Relaxed structures from a DFT study of Si on Ti's site at the prismatic ⟨a⟩ edge dislocation in Ti (P63/mmc)

They can include metastable forms and reference structures, such as a clean host or a free molecule. Learned potentials proposed many of the starting structures, and made any amorphous part.

The defect in the dipole's cell (SiTi647), relaxed in PBEsol with the first 414 atoms held:
648
Lattice="39.0903 0 0 1.3669 30.2865 0 0 0 9.1859" pbc="T T T"
Ti 23.411 1.481 0.001
Ti 35.373 1.464 0.001
Ti 38.375 1.549 0.001
Ti 20.424 1.571 0.001
Ti 2.349 1.72 0.001
Ti 17.387 1.731 0.001
Ti 5.351 1.794 0.001
Ti 8.366 1.8 0.001
Ti 11.387 1.804 0.001
Ti 14.396 1.802 0.001
Ti 24.913 3.932 0.001
Ti 27.893 3.876 0.001
Ti 30.874 3.868 0.001
Ti 33.861 3.909 0.001
Ti 21.937 4.013 0.001
Ti 36.849 3.979 0.001
Ti 0.764 4.079 0.001
Ti 18.945 4.115 0.001
Ti 3.854 4.269 0.001
Ti 6.862 4.295 0.001
Ti 9.87 4.295 0.001
Ti 12.877 4.305 0.001
Ti 15.878 4.289 0.001
Ti 26.432 6.398 0.001
Ti 29.382 6.362 0.001
Ti 32.337 6.375 0.001
Ti 35.302 6.436 0.001
Ti 23.477 6.478 0.001
Ti 38.282 6.525 0.001
Ti 2.228 6.642 0.002
Ti 20.506 6.574 0.001
Ti 17.483 6.685 0.001
Ti 5.391 6.898 0.001
Ti 8.375 6.884 0.002
Ti 11.351 6.891 0.001
Ti 14.333 6.92 0.001
Ti 27.943 8.894 0.002
Ti 30.827 8.877 0.002
Ti 33.71 8.913 0.002
Ti 25.071 8.961 0.001
Ti 36.578 9 0.001
Ti 22.211 9.059 0.001
Ti 39.423 9.109 0.001
Ti 19.377 9.171 0.001
Ti 3.113 9.296 0.001
Ti 16.602 9.344 0.001
Ti 5.839 9.607 0.001
Ti 8.523 9.632 0
Ti 11.192 9.638 0.001
Ti 13.875 9.627 0
Ti 20.923 11.703 0.001
Ti 1.561 11.802 0.001
Ti 18.141 11.864 0.001
Ti 4.327 12.024 0.001
Ti 15.372 12.058 0
Ti 7.117 12.158 0
Ti 9.85 12.176 0
Ti 12.583 12.172 0
Ti 19.621 14.385 0.001
Ti 2.85 14.49 0
Ti 16.836 14.532 0
Ti 5.649 14.619 0
Ti 14.035 14.642 0
Ti 8.451 14.713 0
Ti 11.234 14.721 0
Ti 18.288 17.035 0.001
Ti 4.19 17.102 0
Ti 15.478 17.134 0
Ti 7.008 17.199 0
Ti 12.66 17.216 0
Ti 9.834 17.254 0
Ti 16.933 19.626 0.001
Ti 5.546 19.679 0
Ti 8.393 19.742 0
Ti 14.098 19.705 0
Ti 11.25 19.751 0
Ti 4.048 22.139 0
Ti 18.423 22.095 0.001
Ti 6.919 22.209 0
Ti 9.806 22.24 0
Ti 12.693 22.23 0
Ti 15.567 22.177 0
Ti 17.145 24.63 0.001
Ti 5.343 24.656 0.001
Ti 8.299 24.703 0.001
Ti 11.252 24.716 0.001
Ti 14.201 24.69 0
Ti 3.774 27.076 0.001
Ti 6.763 27.138 0.001
Ti 15.732 27.129 0.001
Ti 18.709 27.059 0.001
Ti 9.754 27.17 0.001
Ti 12.748 27.167 0.001
Ti 2.236 29.48 0.001
Ti 20.234 29.476 0.001
Ti 5.241 29.573 0.001
Ti 8.236 29.614 0.001
Ti 11.249 29.623 0.001
Ti 14.257 29.614 0.001
Ti 17.243 29.571 0.001
Ti 21.884 0.766 2.297
Ti 36.899 0.769 2.298
Ti 0.867 0.935 2.298
Ti 18.854 0.921 2.297
Ti 3.864 1.004 2.298
Ti 6.856 1.041 2.298
Ti 9.875 1.048 2.298
Ti 12.889 1.037 2.298
Ti 15.872 0.995 2.297
Ti 26.385 3.129 2.298
Ti 29.379 3.104 2.298
Ti 32.376 3.125 2.298
Ti 23.403 3.187 2.298
Ti 35.368 3.178 2.298
Ti 20.412 3.292 2.297
Ti 38.373 3.281 2.298
Ti 2.346 3.454 2.298
Ti 5.339 3.489 2.298
Ti 8.357 3.471 2.298
Ti 11.383 3.473 2.298
Ti 14.395 3.491 2.297
Ti 17.376 3.454 2.297
Ti 24.949 5.619 2.298
Ti 27.9 5.572 2.298
Ti 30.854 5.567 2.298
Ti 33.814 5.604 2.298
Ti 22 5.694 2.297
Ti 36.776 5.669 2.298
Ti 0.678 5.772 2.298
Ti 19.022 5.796 2.297
Ti 3.771 5.925 2.298
Ti 6.843 5.861 2.298
Ti 9.865 5.852 2.298
Ti 12.887 5.869 2.298
Ti 15.95 5.94 2.297
Ti 29.377 8.042 2.298
Ti 23.627 8.146 2.298
Ti 26.494 8.072 2.298
Ti 32.266 8.056 2.298
Ti 35.148 8.111 2.298
Ti 20.787 8.239 2.297
Ti 38.002 8.199 2.298
Ti 1.756 8.311 2.298
Ti 7.156 8.42 2.299
Ti 9.861 8.409 2.297
Ti 12.566 8.43 2.298
Ti 17.958 8.35 2.297
Ti 4.507 8.522 2.297
Ti 15.214 8.545 2.297
Ti 25.107 10.613 2.298
Ti 22.278 10.708 2.297
Ti 36.501 10.655 2.298
Ti 19.467 10.822 2.297
Ti 39.325 10.765 2.298
Ti 3.027 10.933 2.298
Ti 8.491 11.031 2.296
Ti 11.216 11.036 2.297
Ti 16.682 10.976 2.297
Ti 5.783 11.106 2.297
Ti 13.925 11.126 2.296
Ti 20.94 13.322 2.297
Ti 1.539 13.408 2.297
Ti 18.159 13.468 2.297
Ti 4.312 13.583 2.297
Ti 15.382 13.616 2.296
Ti 7.101 13.678 2.296
Ti 9.845 13.676 2.296
Ti 12.59 13.691 2.296
Ti 19.62 15.993 2.297
Ti 2.842 16.089 2.297
Ti 16.836 16.133 2.297
Ti 5.642 16.208 2.297
Ti 14.029 16.231 2.296
Ti 8.444 16.283 2.297
Ti 11.225 16.29 2.296
Ti 4.16 18.729 2.297
Ti 18.306 18.656 2.297
Ti 6.988 18.82 2.297
Ti 12.653 18.835 2.297
Ti 15.484 18.76 2.297
Ti 9.82 18.866 2.297
Ti 5.482 21.335 2.297
Ti 16.987 21.277 2.297
Ti 8.358 21.395 2.297
Ti 11.242 21.402 2.297
Ti 14.12 21.357 2.297
Ti 3.851 23.811 2.297
Ti 15.668 23.847 2.297
Ti 18.626 23.76 2.297
Ti 6.816 23.886 2.297
Ti 9.772 23.919 2.297
Ti 12.721 23.905 2.297
Ti 20.179 26.227 2.297
Ti 2.291 26.268 2.297
Ti 5.279 26.346 2.297
Ti 17.201 26.312 2.297
Ti 8.265 26.399 2.297
Ti 11.247 26.414 2.297
Ti 14.226 26.38 2.297
Ti 21.695 28.668 2.297
Ti 39.85 28.698 2.297
Ti 3.764 28.789 2.297
Ti 6.75 28.849 2.297
Ti 15.731 28.833 2.297
Ti 18.706 28.764 2.297
Ti 9.744 28.885 2.297
Ti 12.745 28.879 2.297
Ti 23.411 1.481 4.594
Ti 35.373 1.464 4.594
Ti 38.375 1.549 4.594
Ti 20.424 1.571 4.594
Ti 2.349 1.72 4.594
Ti 17.387 1.73 4.594
Ti 5.351 1.794 4.594
Ti 8.366 1.8 4.594
Ti 11.387 1.803 4.594
Ti 14.396 1.802 4.594
Ti 24.913 3.932 4.594
Ti 27.893 3.875 4.594
Ti 30.874 3.868 4.594
Ti 33.861 3.909 4.594
Ti 21.937 4.013 4.594
Ti 36.849 3.979 4.594
Ti 0.764 4.079 4.594
Ti 18.945 4.115 4.594
Ti 3.854 4.269 4.594
Ti 6.862 4.295 4.594
Ti 9.87 4.295 4.594
Ti 12.877 4.305 4.594
Ti 15.878 4.289 4.594
Ti 26.432 6.398 4.594
Ti 29.382 6.362 4.594
Ti 32.337 6.375 4.594
Ti 35.302 6.436 4.594
Ti 23.477 6.478 4.594
Ti 38.282 6.525 4.594
Ti 2.228 6.642 4.595
Ti 20.506 6.574 4.594
Ti 17.483 6.685 4.594
Ti 5.39 6.898 4.594
Ti 8.375 6.884 4.595
Ti 11.351 6.89 4.594
Ti 14.332 6.92 4.594
Ti 27.943 8.894 4.594
Ti 30.827 8.877 4.595
Ti 33.71 8.913 4.595
Ti 25.071 8.961 4.594
Ti 36.578 9 4.594
Ti 22.211 9.059 4.594
Ti 39.423 9.109 4.594
Ti 19.377 9.171 4.594
Ti 3.113 9.296 4.594
Ti 16.602 9.344 4.594
Ti 5.839 9.607 4.594
Ti 8.523 9.632 4.593
Ti 11.192 9.638 4.594
Ti 13.875 9.628 4.593
Ti 20.923 11.703 4.594
Ti 1.561 11.802 4.594
Ti 18.142 11.864 4.594
Ti 4.327 12.024 4.593
Ti 15.372 12.058 4.593
Ti 7.117 12.158 4.593
Ti 9.85 12.176 4.593
Ti 12.583 12.172 4.593
Ti 19.621 14.385 4.594
Ti 2.85 14.49 4.593
Ti 16.836 14.532 4.593
Ti 5.649 14.619 4.593
Ti 14.035 14.642 4.593
Ti 8.451 14.714 4.593
Ti 11.234 14.721 4.593
Ti 18.288 17.035 4.594
Ti 4.19 17.102 4.593
Ti 15.478 17.134 4.593
Ti 7.008 17.199 4.593
Ti 12.66 17.216 4.593
Ti 9.834 17.254 4.593
Ti 16.933 19.626 4.593
Ti 5.546 19.679 4.593
Ti 8.393 19.742 4.593
Ti 14.098 19.705 4.593
Ti 11.25 19.751 4.593
Ti 4.048 22.139 4.593
Ti 18.423 22.095 4.593
Ti 6.919 22.209 4.593
Ti 9.806 22.24 4.593
Ti 12.693 22.23 4.593
Ti 15.567 22.177 4.593
Ti 17.145 24.63 4.593
Ti 5.343 24.656 4.594
Ti 8.299 24.703 4.593
Ti 11.252 24.716 4.593
Ti 14.201 24.69 4.593
Ti 3.774 27.076 4.594
Ti 6.763 27.138 4.594
Ti 15.732 27.129 4.594
Ti 18.709 27.059 4.594
Ti 9.754 27.17 4.594
Ti 12.748 27.167 4.594
Ti 2.236 29.48 4.594
Ti 20.234 29.476 4.594
Ti 5.241 29.573 4.594
Ti 8.236 29.614 4.594
Ti 11.249 29.623 4.594
Ti 14.257 29.615 4.594
Ti 17.243 29.571 4.594
Ti 21.884 0.766 6.89
Ti 36.899 0.769 6.89
Ti 0.867 0.935 6.891
Ti 18.854 0.92 6.89
Ti 3.864 1.004 6.89
Ti 6.856 1.041 6.891
Ti 9.875 1.048 6.891
Ti 12.889 1.037 6.89
Ti 15.872 0.995 6.89
Ti 26.385 3.129 6.891
Ti 29.379 3.104 6.891
Ti 32.376 3.125 6.891
Ti 23.403 3.187 6.89
Ti 35.368 3.178 6.891
Ti 20.412 3.292 6.89
Ti 38.373 3.281 6.891
Ti 2.346 3.454 6.891
Ti 5.339 3.489 6.891
Ti 8.357 3.471 6.891
Ti 11.383 3.473 6.891
Ti 14.395 3.491 6.89
Ti 17.376 3.454 6.89
Ti 24.949 5.619 6.891
Ti 27.901 5.572 6.891
Ti 30.854 5.567 6.891
Ti 33.814 5.604 6.891
Ti 22 5.694 6.89
Ti 36.776 5.669 6.891
Ti 0.678 5.773 6.891
Ti 19.022 5.796 6.89
Ti 3.771 5.925 6.891
Ti 6.843 5.861 6.89
Ti 9.865 5.852 6.891
Ti 12.887 5.869 6.891
Ti 15.95 5.94 6.89
Ti 29.377 8.042 6.891
Ti 23.627 8.146 6.891
Ti 26.494 8.072 6.891
Ti 32.266 8.056 6.891
Ti 35.148 8.111 6.891
Ti 20.787 8.239 6.89
Ti 38.002 8.199 6.891
Ti 1.756 8.311 6.891
Ti 7.156 8.42 6.893
Ti 9.861 8.409 6.89
Ti 12.566 8.43 6.89
Ti 17.958 8.35 6.89
Ti 4.507 8.522 6.89
Ti 15.214 8.545 6.89
Ti 25.107 10.613 6.891
Ti 22.278 10.708 6.89
Ti 36.501 10.655 6.891
Ti 19.467 10.822 6.89
Ti 39.325 10.765 6.891
Ti 3.027 10.933 6.891
Ti 8.491 11.031 6.889
Ti 11.216 11.037 6.89
Ti 16.682 10.977 6.89
Ti 5.783 11.106 6.89
Ti 13.925 11.126 6.889
Ti 20.94 13.322 6.89
Ti 1.539 13.408 6.89
Ti 18.159 13.468 6.89
Ti 4.312 13.583 6.89
Ti 15.382 13.616 6.889
Ti 7.101 13.678 6.889
Ti 9.845 13.676 6.89
Ti 12.59 13.691 6.889
Ti 19.62 15.993 6.89
Ti 2.842 16.089 6.89
Ti 16.835 16.133 6.89
Ti 5.642 16.209 6.89
Ti 14.029 16.231 6.89
Ti 8.444 16.283 6.89
Ti 11.226 16.29 6.89
Ti 4.16 18.729 6.89
Ti 18.306 18.656 6.89
Ti 6.988 18.82 6.89
Ti 12.653 18.835 6.89
Ti 15.484 18.76 6.89
Ti 9.82 18.866 6.89
Ti 5.482 21.335 6.89
Ti 16.987 21.277 6.89
Ti 8.358 21.395 6.89
Ti 11.242 21.402 6.89
Ti 14.12 21.357 6.89
Ti 3.851 23.811 6.89
Ti 15.668 23.847 6.89
Ti 18.626 23.76 6.89
Ti 6.816 23.886 6.89
Ti 9.772 23.919 6.89
Ti 12.721 23.905 6.89
Ti 20.179 26.227 6.89
Ti 2.291 26.268 6.89
Ti 5.279 26.346 6.89
Ti 17.201 26.312 6.89
Ti 8.265 26.399 6.89
Ti 11.247 26.414 6.89
Ti 14.226 26.38 6.89
Ti 21.695 28.668 6.89
Ti 39.85 28.698 6.89
Ti 3.764 28.789 6.89
Ti 6.75 28.849 6.89
Ti 15.731 28.832 6.89
Ti 18.706 28.764 6.89
Ti 9.744 28.885 6.89
Ti 12.745 28.879 6.89
Ti 26.394 1.415 0.003
Ti 32.381 1.407 0.003
Ti 29.386 11.423 0.003
Ti 32.225 11.433 0.003
Ti 26.555 11.484 0.002
Ti 35.054 11.512 0.002
Ti 23.727 11.572 0.001
Ti 37.871 11.623 0.001
Ti 27.997 14.021 0.001
Ti 30.79 13.971 0.003
Ti 33.582 14.04 0.001
Ti 25.183 14.095 0.003
Ti 36.392 14.136 0.003
Ti 22.4 14.23 0.002
Ti 39.162 14.312 0.002
Ti 26.618 16.604 0.001
Ti 29.416 16.573 0.014
Ti 32.14 16.581 0.015
Ti 34.939 16.633 0.001
Ti 21.08 16.904 0
Ti 1.384 16.986 -0.001
Ti 22.554 19.409 0.003
Ti 19.754 19.526 0.001
Ti 38.991 19.471 0.003
Ti 2.714 19.585 0.001
Ti 26.824 21.731 0.027
Ti 34.699 21.746 0.028
Ti 29.435 21.801 0.001
Ti 24.082 21.893 0.006
Ti 37.449 21.936 0.005
Ti 21.262 22 0
Ti 29.253 24.364 0.016
Ti 32.279 24.368 0.017
Ti 20.094 24.549 0.001
Ti 23.076 24.453 0.006
Ti 38.48 24.48 0.007
Ti 2.382 24.58 0.001
Ti 24.733 26.795 0
Ti 27.734 26.753 0.009
Ti 33.792 26.755 0.009
Ti 36.801 26.8 0
Ti 21.698 26.95 0
Ti 39.86 26.968 0
Ti 29.248 29.211 0.002
Ti 32.266 29.21 0.002
Ti 23.264 29.324 0.002
Ti 38.27 29.317 0.002
Ti 30.77 19.277 0.067
Ti 27.879 0.647 2.298
Ti 30.887 0.648 2.298
Ti 24.878 0.679 2.298
Ti 33.894 0.681 2.298
Ti 30.805 10.54 2.298
Ti 27.949 10.552 2.298
Ti 33.66 10.575 2.298
Ti 26.556 13.115 2.298
Ti 29.373 13.052 2.298
Ti 32.212 13.064 2.298
Ti 35.028 13.146 2.298
Ti 23.738 13.195 2.297
Ti 37.845 13.244 2.297
Ti 27.979 15.614 2.298
Ti 30.782 15.568 2.297
Ti 33.586 15.637 2.297
Ti 25.178 15.7 2.297
Ti 36.388 15.742 2.298
Ti 22.396 15.839 2.297
Ti 39.162 15.915 2.297
Ti 26.633 18.173 2.298
Ti 29.418 18.158 2.297
Ti 32.129 18.167 2.297
Ti 34.917 18.206 2.297
Ti 23.881 18.356 2.297
Ti 37.664 18.42 2.297
Ti 21.105 18.519 2.297
Ti 1.351 18.603 2.297
Ti 28.207 20.632 2.297
Ti 33.325 20.649 2.298
Si 30.765 20.698 2.297
Ti 25.446 20.862 2.297
Ti 36.088 20.913 2.297
Ti 22.674 21.054 2.297
Ti 38.863 21.123 2.297
Ti 2.613 21.238 2.297
Ti 19.847 21.172 2.297
Ti 30.766 23.332 2.297
Ti 27.703 23.384 2.298
Ti 33.833 23.4 2.297
Ti 24.647 23.56 2.298
Ti 36.903 23.605 2.297
Ti 21.602 23.66 2.297
Ti 39.959 23.714 2.297
Ti 26.23 25.975 2.297
Ti 29.268 25.963 2.298
Ti 32.253 25.969 2.297
Ti 35.297 25.993 2.297
Ti 23.171 26.131 2.297
Ti 38.377 26.171 2.297
Ti 24.735 28.519 2.297
Ti 27.734 28.461 2.297
Ti 30.754 28.452 2.297
Ti 33.778 28.467 2.297
Ti 36.785 28.533 2.297
Ti 30.769 19.277 4.527
Ti 26.394 1.415 4.593
Ti 29.386 1.382 4.597
Ti 32.381 1.406 4.593
Ti 29.385 11.423 4.593
Ti 32.225 11.433 4.593
Ti 26.555 11.483 4.595
Ti 35.054 11.512 4.594
Ti 23.727 11.572 4.594
Ti 37.871 11.623 4.594
Ti 27.997 14.021 4.595
Ti 30.79 13.971 4.592
Ti 33.582 14.04 4.595
Ti 25.183 14.096 4.592
Ti 36.392 14.136 4.592
Ti 22.4 14.23 4.593
Ti 39.162 14.312 4.593
Ti 26.618 16.603 4.595
Ti 29.417 16.574 4.58
Ti 32.14 16.581 4.58
Ti 34.939 16.633 4.594
Ti 23.855 16.76 4.597
Ti 37.697 16.822 4.597
Ti 21.08 16.905 4.595
Ti 1.385 16.986 4.595
Ti 28.035 19.084 4.609
Ti 33.503 19.097 4.609
Ti 25.323 19.261 4.604
Ti 36.215 19.305 4.604
Ti 22.554 19.409 4.592
Ti 19.754 19.526 4.593
Ti 38.991 19.471 4.591
Ti 2.714 19.585 4.593
Ti 26.824 21.731 4.566
Ti 34.699 21.747 4.567
Ti 29.435 21.801 4.593
Ti 32.089 21.805 4.596
Ti 24.082 21.893 4.589
Ti 37.449 21.935 4.589
Ti 1.195 22.046 4.595
Ti 21.262 22 4.595
Ti 26.164 24.331 4.607
Ti 35.378 24.341 4.608
Ti 29.252 24.364 4.58
Ti 32.279 24.368 4.578
Ti 20.094 24.549 4.593
Ti 23.075 24.453 4.589
Ti 38.48 24.481 4.587
Ti 2.382 24.58 4.593
Ti 24.732 26.795 4.595
Ti 27.733 26.754 4.587
Ti 30.761 26.774 4.606
Ti 33.791 26.755 4.587
Ti 36.801 26.8 4.595
Ti 21.698 26.95 4.594
Ti 39.86 26.968 4.594
Ti 26.253 29.248 4.597
Ti 29.248 29.211 4.593
Ti 32.266 29.21 4.593
Ti 35.267 29.244 4.597
Ti 23.264 29.324 4.593
Ti 38.27 29.317 4.593
Ti 27.872 0.644 6.891
Ti 30.894 0.644 6.891
Ti 24.88 0.68 6.891
Ti 33.891 0.682 6.891
Ti 27.949 10.55 6.891
Ti 30.805 10.535 6.891
Ti 33.66 10.573 6.891
Ti 29.372 13.04 6.891
Ti 26.552 13.114 6.891
Ti 32.212 13.052 6.891
Ti 35.032 13.145 6.891
Ti 23.738 13.194 6.89
Ti 37.845 13.244 6.891
Ti 30.782 15.543 6.89
Ti 27.99 15.61 6.891
Ti 33.576 15.632 6.891
Ti 25.179 15.689 6.891
Ti 36.386 15.731 6.89
Ti 22.395 15.835 6.89
Ti 39.163 15.911 6.89
Ti 29.433 18.081 6.89
Ti 32.114 18.089 6.89
Ti 26.628 18.16 6.891
Ti 34.921 18.192 6.89
Ti 23.869 18.36 6.89
Ti 37.677 18.427 6.89
Ti 21.105 18.523 6.89
Ti 1.35 18.607 6.89
Ti 28.117 20.606 6.89
Ti 30.764 20.609 6.889
Ti 33.414 20.622 6.891
Ti 25.447 20.898 6.89
Ti 36.082 20.955 6.89
Ti 22.677 21.051 6.89
Ti 38.86 21.118 6.89
Ti 2.615 21.238 6.89
Ti 19.846 21.173 6.89
Ti 27.795 23.318 6.891
Ti 33.739 23.334 6.89
Ti 30.767 23.387 6.89
Ti 24.606 23.56 6.89
Ti 36.948 23.607 6.89
Ti 21.602 23.666 6.89
Ti 39.958 23.719 6.89
Ti 29.238 25.936 6.891
Ti 32.284 25.942 6.891
Ti 26.238 25.98 6.891
Ti 35.288 25.998 6.89
Ti 23.172 26.124 6.89
Ti 38.376 26.164 6.89
Ti 27.741 28.448 6.891
Ti 24.729 28.52 6.89
Ti 30.755 28.459 6.891
Ti 33.771 28.454 6.89
Ti 36.792 28.534 6.89
Ti 29.386 1.382 9.185
Ti 23.855 16.76 9.185
Ti 37.697 16.822 9.184
Ti 28.035 19.084 9.172
Ti 33.503 19.096 9.172
Ti 25.323 19.261 9.178
Ti 36.215 19.306 9.176
Ti 32.088 21.806 9.185
Ti 1.195 22.046 9.185
Ti 26.163 24.331 9.174
Ti 35.379 24.341 9.172
Ti 30.76 26.773 9.175
Ti 26.253 29.248 9.184
Ti 35.267 29.244 9.184
